Relaxed structures: Cu4Al2InBS8

Biaxial strain was applied to Cu4Al2InBS8 in the (001) plane. Positive strain is tensile. Indices refer to the conventional cell of the ordered crystal (C2). The atoms and the rest of the lattice relaxed, so that the only stress is the imposed one.

Cu4Al2InBS8 (C2), relaxed in r2SCAN (VASP):
{"group": "C2", "cell": {"a": 7.422, "b": 10.341, "c": 7.454, "beta": 90.27}, "sites": [["Al", "4c", 0.2456, 0.249, 0.7684], ["B", "2a", 0, 0.9955, 0], ["Cu", "2a", 0, 0.5105, 0], ["Cu", "2b", 0, 0.9982, 0.5], ["Cu", "4c", 0.2365, 0.7481, 0.7667], ["In", "2b", 0, 0.4995, 0.5], ["S", "4c", 0.0034, 0.3681, 0.2315], ["S", "4c", 0.0065, 0.885, 0.2177], ["S", "4c", 0.2204, 0.1057, 0.9987], ["S", "4c", 0.2396, 0.1423, 0.5051]]}

Cu4Al2InBS8 (C2), relaxed in PBEsol (GPAW):
{"group": "C2", "cell": {"a": 7.373, "b": 10.351, "c": 7.389, "beta": 90.25}, "sites": [["Al", "4c", 0.2476, 0.7491, 0.2679], ["B", "2b", 0, 0.496, 0.5], ["Cu", "2a", 0, 0.4977, 0], ["Cu", "2b", 0, 0.0103, 0.5], ["Cu", "4c", 0.2369, 0.2482, 0.2688], ["In", "2a", 0, 0.9997, 0], ["S", "4c", 0.0034, 0.3865, 0.7192], ["S", "4c", 0.0047, 0.8679, 0.7306], ["S", "4c", 0.221, 0.6048, 0.5], ["S", "4c", 0.2381, 0.6418, 0.0014]]}

Cu4Al2InBS8 (C2), -1% biaxial strain in the (001) plane, relaxed in r2SCAN (VASP):
{"group": "C2", "cell": {"a": 7.347, "b": 10.238, "c": 7.516, "beta": 90.25}, "sites": [["Al", "4c", 0.2463, 0.2484, 0.7679], ["B", "2a", 0, 0.9959, 0], ["Cu", "2a", 0, 0.5098, 0], ["Cu", "2b", 0, 0.9972, 0.5], ["Cu", "4c", 0.2362, 0.747, 0.7661], ["In", "2b", 0, 0.4975, 0.5], ["S", "4c", 0.0038, 0.3689, 0.2311], ["S", "4c", 0.0063, 0.8857, 0.217], ["S", "4c", 0.2208, 0.1066, 0.9989], ["S", "4c", 0.2396, 0.1432, 0.5053]]}

Cu4Al2InBS8 (C2), -1% biaxial strain in the (001) plane, relaxed in PBEsol (GPAW):
{"group": "C2", "cell": {"a": 7.299, "b": 10.247, "c": 7.456, "beta": 90.21}, "sites": [["Al", "4c", 0.2483, 0.7484, 0.267], ["B", "2b", 0, 0.4963, 0.5], ["Cu", "2a", 0, 0.4967, 0], ["Cu", "2b", 0, 0.0098, 0.5], ["Cu", "4c", 0.236, 0.2467, 0.2681], ["In", "2a", 0, 0.9975, 0], ["S", "4c", 0.0034, 0.3874, 0.7186], ["S", "4c", 0.0053, 0.8686, 0.7302], ["S", "4c", 0.2213, 0.606, 0.4999], ["S", "4c", 0.2383, 0.6427, 0.0015]]}

Cu4Al2InBS8 (C2), -0.5% biaxial strain in the (001) plane, relaxed in r2SCAN (VASP):
{"group": "C2", "cell": {"a": 7.385, "b": 10.289, "c": 7.484, "beta": 90.26}, "sites": [["Al", "4c", 0.2459, 0.7487, 0.2681], ["B", "2b", 0, 0.4957, 0.5], ["Cu", "2a", 0, 0.4977, 0], ["Cu", "2b", 0, 0.0102, 0.5], ["Cu", "4c", 0.2363, 0.2476, 0.2665], ["In", "2a", 0, 0.9985, 0], ["S", "4c", 0.0037, 0.8685, 0.7313], ["S", "4c", 0.0064, 0.3853, 0.7174], ["S", "4c", 0.2206, 0.6061, 0.4988], ["S", "4c", 0.2396, 0.6427, 0.0052]]}

Cu4Al2InBS8 (C2), -0.5% biaxial strain in the (001) plane, relaxed in PBEsol (GPAW):
{"group": "C2", "cell": {"a": 7.336, "b": 10.299, "c": 7.422, "beta": 90.23}, "sites": [["Al", "4c", 0.2479, 0.2488, 0.7674], ["B", "2a", 0, 0.9962, 0], ["Cu", "2a", 0, 0.5101, 0], ["Cu", "2b", 0, 0.9972, 0.5], ["Cu", "4c", 0.2364, 0.7475, 0.7684], ["In", "2b", 0, 0.4986, 0.5], ["S", "4c", 0.0034, 0.8869, 0.2189], ["S", "4c", 0.005, 0.3682, 0.2304], ["S", "4c", 0.2211, 0.1054, 0], ["S", "4c", 0.2382, 0.1422, 0.5015]]}

Cu4Al2InBS8 (C2), +0.5% biaxial strain in the (001) plane, relaxed in r2SCAN (VASP):
{"group": "C2", "cell": {"a": 7.459, "b": 10.393, "c": 7.424, "beta": 90.29}, "sites": [["Al", "4c", 0.2453, 0.2493, 0.7688], ["B", "2a", 0, 0.9953, 0], ["Cu", "2a", 0, 0.5104, 0], ["Cu", "2b", 0, 0.9985, 0.5], ["Cu", "4c", 0.2373, 0.7488, 0.767], ["In", "2b", 0, 0.5007, 0.5], ["S", "4c", 0.003, 0.3679, 0.2319], ["S", "4c", 0.0066, 0.8846, 0.218], ["S", "4c", 0.2202, 0.1051, 0.9987], ["S", "4c", 0.2395, 0.1419, 0.505]]}

Cu4Al2InBS8 (C2), +0.5% biaxial strain in the (001) plane, relaxed in PBEsol (GPAW):
{"group": "C2", "cell": {"a": 7.41, "b": 10.402, "c": 7.357, "beta": 90.27}, "sites": [["Al", "4c", 0.2473, 0.2494, 0.7684], ["B", "2a", 0, 0.9958, 0], ["Cu", "2a", 0, 0.5104, 0], ["Cu", "2b", 0, 0.9982, 0.5], ["Cu", "4c", 0.2373, 0.7488, 0.7692], ["In", "2b", 0, 0.5007, 0.5], ["S", "4c", 0.0034, 0.8861, 0.2195], ["S", "4c", 0.0045, 0.3675, 0.2309], ["S", "4c", 0.2208, 0.1042, 0], ["S", "4c", 0.2381, 0.1414, 0.5014]]}

Cu4Al2InBS8 (C2), +1% biaxial strain in the (001) plane, relaxed in r2SCAN (VASP):
{"group": "C2", "cell": {"a": 7.496, "b": 10.445, "c": 7.395, "beta": 90.31}, "sites": [["Al", "4c", 0.2451, 0.2494, 0.769], ["B", "2a", 0, 0.995, 0], ["Cu", "2a", 0, 0.5105, 0], ["Cu", "2b", 0, 0.9991, 0.5], ["Cu", "4c", 0.2378, 0.7496, 0.7676], ["In", "2b", 0, 0.5016, 0.5], ["S", "4c", 0.0025, 0.3675, 0.2322], ["S", "4c", 0.0067, 0.8843, 0.2184], ["S", "4c", 0.22, 0.1047, 0.9986], ["S", "4c", 0.2396, 0.1415, 0.5047]]}

Cu4Al2InBS8 (C2), +1% biaxial strain in the (001) plane, relaxed in PBEsol (GPAW):
{"group": "C2", "cell": {"a": 7.447, "b": 10.454, "c": 7.326, "beta": 90.29}, "sites": [["Al", "4c", 0.2471, 0.7497, 0.2688], ["B", "2b", 0, 0.4956, 0.5], ["Cu", "2a", 0, 0.4988, 0], ["Cu", "2b", 0, 0.0105, 0.5], ["Cu", "4c", 0.2377, 0.2495, 0.2696], ["In", "2a", 0, 0.0017, 0], ["S", "4c", 0.0034, 0.3857, 0.7198], ["S", "4c", 0.0042, 0.8672, 0.7311], ["S", "4c", 0.2207, 0.6036, 0.5001], ["S", "4c", 0.2381, 0.641, 0.0013]]}

Cu4Al2InBS8 (C2), +1% biaxial strain in the (001) plane, other dimensions held, relaxed in r2SCAN (VASP):
{"group": "C2", "cell": {"a": 7.496, "b": 10.445, "c": 7.454, "beta": 90.27}, "sites": [["Al", "4c", 0.2452, 0.2492, 0.769], ["B", "2a", 0, 0.9951, 0], ["Cu", "2a", 0, 0.5095, 0], ["Cu", "2b", 0, 0, 0.5], ["Cu", "4c", 0.2379, 0.749, 0.7668], ["In", "2b", 0, 0.5006, 0.5], ["S", "4c", 0.0024, 0.3677, 0.2324], ["S", "4c", 0.0067, 0.8845, 0.2176], ["S", "4c", 0.2201, 0.1051, 0.9986], ["S", "4c", 0.2402, 0.1418, 0.5055]]}

Cu4Al2InBS8 (C2), +1% biaxial strain in the (001) plane, other dimensions held, relaxed in PBEsol (GPAW):
{"group": "C2", "cell": {"a": 7.447, "b": 10.454, "c": 7.389, "beta": 90.25}, "sites": [["Al", "4c", 0.2471, 0.7494, 0.2685], ["B", "2b", 0, 0.4956, 0.5], ["Cu", "2a", 0, 0.4993, 0], ["Cu", "2b", 0, 0.0095, 0.5], ["Cu", "4c", 0.2381, 0.249, 0.269], ["In", "2a", 0, 0.0009, 0], ["S", "4c", 0.0035, 0.386, 0.7191], ["S", "4c", 0.004, 0.8675, 0.7313], ["S", "4c", 0.2208, 0.6041, 0.5], ["S", "4c", 0.2386, 0.6413, 0.0017]]}
